Relaxed surfaces of Ir2GeSb (P21/m)

Miller indices refer to the conventional cell with roughly a = 5.6 Å, b = 3.8 Å, c = 6.7 Å, beta = 90.3°. A slab's termination, or an adsorbate's site, needn't be the most stable one. Unless it was free, the lattice is the bulk crystal's, which may come from another functional.

A (001) slab (4 Ge, 8 Ir and 4 Sb atoms), relaxed in r2SCAN with the first 6 atoms held:
16
Lattice="3.8323 0 0 0 5.6377 0 0 0 25.9854" pbc="T T F"
Ir 2.874 2.809 11.009
Ir 2.874 0.028 11.542
Sb 0.958 3.955 12.403
Sb 2.874 1.683 13.582
Ir 0.958 5.609 14.444
Ir 0.958 2.829 14.977
Sb 2.874 1.715 7.118
Ir 0.958 0.012 8.238
Ir 0.958 2.826 8.591
Ge 2.874 4.419 9.101
Ge 0.958 1.121 10.361
Ge 2.874 4.517 15.624
Ge 0.958 1.219 16.884
Ir 2.874 2.812 17.394
Ir 2.874 5.625 17.747
Sb 0.958 3.923 18.867

A (011) slab (8 Ge, 16 Ir and 8 Sb atoms), relaxed in r2SCAN:
32
Lattice="5.6377 0 0 0.0294 7.4786 0 0 0 26.4422" pbc="T T F"
Sb 3.902 0.937 7.039
Ge 4.579 4.671 7.501
Ir 5.6 2.59 8.314
Ir 2.789 6.214 8.284
Ir 2.844 3.137 8.398
Ir 5.6 6.724 8.351
Sb 1.724 0.942 9.283
Ge 1.123 4.649 9.25
Ge 4.327 2.754 10.368
Sb 4.107 6.478 10.495
Ir 5.639 0.92 11.481
Ir 2.798 4.352 11.497
Ir 0.038 4.566 11.536
Ir 2.823 1.161 11.726
Sb 1.55 6.489 12.665
Ge 1.193 2.72 12.767
Ge 4.475 0.831 13.675
Sb 4.146 4.54 13.777
Ir 2.844 2.39 14.716
Ir 5.659 6.464 14.906
Ir 2.898 6.677 14.945
Ir 0.028 2.631 14.962
Sb 1.589 4.552 15.948
Ge 1.34 0.797 16.074
Sb 3.943 2.609 17.159
Ge 4.573 6.381 17.192
Ir 2.823 0.414 18.044
Ir 0.067 0.961 18.128
Ir 0.097 4.305 18.092
Ir 2.907 4.815 18.158
Ge 1.117 6.359 18.941
Sb 1.765 2.614 19.403

A (101) slab (6 Ge, 12 Ir and 6 Sb atoms), relaxed in r2SCAN:
24
Lattice="3.8323 0 0 0 8.5262 0 0 0 26.1227" pbc="T T F"
Sb 0.958 7.695 7.165
Ir 2.874 1.005 7.91
Ge 0.958 2.672 7.871
Ir 0.958 5.099 8.248
Ir 2.874 3.254 9.646
Ge 2.874 5.773 9.609
Ir 0.958 7.459 9.83
Sb 2.874 0.659 10.446
Sb 0.958 3.062 11.478
Ir 2.874 4.885 12.011
Ge 0.958 6.48 12.126
Ir 0.958 0.425 12.289
Ir 2.874 6.992 13.833
Ge 2.874 0.937 13.996
Ir 0.958 2.532 14.112
Sb 2.874 4.355 14.645
Sb 0.958 6.758 15.676
Ir 2.874 8.484 16.293
Ge 0.958 1.644 16.513
Ir 0.958 4.162 16.476
Ir 2.874 2.317 17.875
Ir 0.958 6.411 18.212
Ge 2.874 4.745 18.252
Sb 2.874 8.248 18.957

A (013) slab (12 Ge, 24 Ir and 12 Sb atoms), relaxed in r2SCAN with the first 22 atoms held:
48
Lattice="5.6377 0 0 0.0294 13.169 0 0 0 25.803" pbc="T T F"
Ir 5.609 6.563 10.898
Sb 3.955 2.222 10.985
Ge 4.562 8.834 11.034
Ge 1.105 11.027 11.031
Sb 1.683 4.47 11.08
Ir 0.028 0.129 11.167
Ir 2.829 6.822 11.363
Ir 2.838 9.692 12.571
Ir 5.609 3.217 12.767
Sb 1.683 1.124 12.949
Ge 4.562 5.488 12.903
Ge 1.105 7.681 12.9
Sb 3.985 12.045 12.854
Ir 0.058 9.952 13.036
Ir 2.829 3.477 13.232
Ir 2.838 6.347 14.44
Ir 5.639 13.04 14.636
Sb 3.985 8.699 14.723
Ge 4.562 2.142 14.772
Ge 1.105 4.335 14.769
Sb 1.712 10.947 14.818
Ir 0.058 6.606 14.905
Sb 1.762 11.122 7.317
Ir 5.635 0.02 7.421
Ge 4.449 2.136 7.573
Ir 2.826 0.274 7.813
Ir 2.685 3.182 8.981
Sb 3.945 5.605 9.011
Sb 1.718 7.827 9.129
Ge 1.066 1.236 9.192
Ir 5.621 9.977 9.17
Ge 4.478 12.125 9.171
Ir 5.568 3.475 9.301
Ir 2.87 10.158 9.534
Ir 2.816 13.055 10.756
Ir 2.851 0.114 15.047
Ir 2.798 3.011 16.269
Ir 0.099 9.694 16.502
Ge 1.189 1.044 16.632
Ir 0.046 3.192 16.634
Ge 4.601 11.933 16.611
Sb 3.949 5.342 16.674
Sb 1.722 7.564 16.792
Ir 2.982 9.987 16.823
Ir 2.841 12.895 17.99
Ge 1.218 11.033 18.23
Ir 0.032 13.149 18.382
Sb 3.905 2.047 18.486
